Relaxed structures from a DFT study of rutile TiO2 with 2 La for Ti and 1 O vacancy in 8 formula units; lowest arrangement found, (101) film clamped to the lattice of SnO2

They can include metastable forms, forms that only their symmetry keeps from distorting, and reference structures, such as a clean host or a free molecule. Many lattices were held, and may come from another functional. Learned potentials proposed many of the starting structures, and made any amorphous part.

A crystal, started in the rutile structure (2 La, 15 O and 6 Ti atoms), loosely relaxed in PBEsol while clamped as a (101) film:
23
Lattice="5.6084 5.3262 0.1481 4.4848 -4.2247 -0.1379 -5.7694 -0.7296 -6.2023" pbc="T T T"
O 0.749 -2.998 -6.238
Ti -0.258 0.424 -6.092
O 1.036 1.685 -5.936
Ti 1.875 -2.024 -4.962
O 0.328 -0.888 -4.746
O -1.531 0.602 -4.654
O 3.387 1.133 -4.582
O 1.225 3.959 -4.575
Ti 2.111 2.4 -4.295
O 2.553 -1.48 -3.316
Ti -0.881 -0.659 -3.289
O 3.506 3.353 -3.184
La 4.345 -0.123 -2.809
O 1.435 1.979 -2.624
O 2.91 -3.751 -2.112
O 0.403 -1.208 -2.027
Ti 2.033 -2.202 -1.641
Ti 2.774 2.785 -1.359
O 6.203 0.077 -1.264
O 4.252 1.579 -1.235
O 3.314 -1.424 -0.756
La 4.721 -3.761 -0.424
O 3.975 3.733 0.093

A crystal, started in the rutile structure (2 La, 15 O and 6 Ti atoms), relaxed in PBEsol while clamped as a (101) film:
23
Lattice="5.5822 5.2836 0.1877 4.4586 -4.2673 -0.0984 -5.6908 -0.6018 -6.3209" pbc="T T T"
O 0.796 -2.947 -6.274
O 2.712 -1.108 -6.255
Ti -0.135 0.435 -6.139
O 1.157 1.705 -5.996
Ti 1.94 -2.017 -5.01
O 0.437 -0.83 -4.746
O -1.456 0.619 -4.734
O 3.618 1.379 -4.749
O 1.196 3.858 -4.408
Ti 2.175 2.331 -4.267
O 2.665 -1.543 -3.366
Ti -0.814 -0.615 -3.32
O 3.462 3.439 -3.116
La 4.182 0.073 -2.791
O 1.81 1.605 -2.607
O 0.416 -1.47 -2.142
O 3.254 -3.69 -2.045
Ti 2.076 -2.243 -1.699
Ti 2.792 2.744 -1.325
O 6.077 -0.062 -1.244
O 4.32 1.655 -1.116
O 2.873 -0.995 -0.816
La 0.526 0.129 -0.262

A crystal, started in the rutile structure (2 La, 15 O and 6 Ti atoms), relaxed in r2SCAN+rVV10 while clamped as a (101) film:
23
Lattice="5.4802 5.1771 0.3091 4.4891 -4.2852 -0.0657 -5.5933 -0.5941 -6.4749" pbc="T T T"
O 0.846 -2.985 -6.326
O 2.788 -1.199 -6.285
Ti -0.113 0.371 -6.208
O 1.137 1.67 -6.031
Ti 1.995 -2.078 -5.031
O 0.5 -0.862 -4.802
O -1.432 0.57 -4.796
O 3.566 1.262 -4.759
O 1.249 3.804 -4.411
Ti 2.152 2.239 -4.242
O 2.727 -1.59 -3.397
Ti -0.749 -0.634 -3.371
O 3.468 3.277 -3.061
La 4.237 0.044 -2.771
O 1.722 1.565 -2.559
O 0.468 -1.496 -2.19
O 3.275 -3.749 -2.058
Ti 2.128 -2.281 -1.72
Ti 2.729 2.681 -1.251
O 6.111 -0.085 -1.176
O 4.248 1.565 -1.028
O 2.945 -1.049 -0.836
La 0.496 0.069 -0.266

A crystal, started in the rutile structure (2 La, 15 O and 6 Ti atoms), relaxed in LDA while clamped as a (101) film:
23
Lattice="5.4663 5.1506 0.2645 4.4482 -4.2618 -0.0968 -5.5574 -0.5613 -6.3452" pbc="T T T"
O 0.869 -2.958 -6.255
O 2.762 -1.138 -6.24
Ti -0.084 0.386 -6.12
O 1.183 1.663 -5.96
Ti 1.988 -2.04 -4.995
O 0.486 -0.861 -4.741
O -1.384 0.616 -4.719
O 3.593 1.3 -4.707
O 1.194 3.768 -4.35
Ti 2.157 2.242 -4.211
O 2.675 -1.568 -3.352
Ti -0.75 -0.604 -3.318
O 3.42 3.321 -3.057
La 4.173 0.043 -2.755
O 1.785 1.52 -2.553
O 0.449 -1.467 -2.148
O 3.269 -3.689 -2.05
Ti 2.094 -2.255 -1.688
Ti 2.74 2.671 -1.28
O 6.031 -0.124 -1.203
O 4.258 1.584 -1.051
O 2.886 -1.004 -0.82
La 0.504 0.085 -0.26
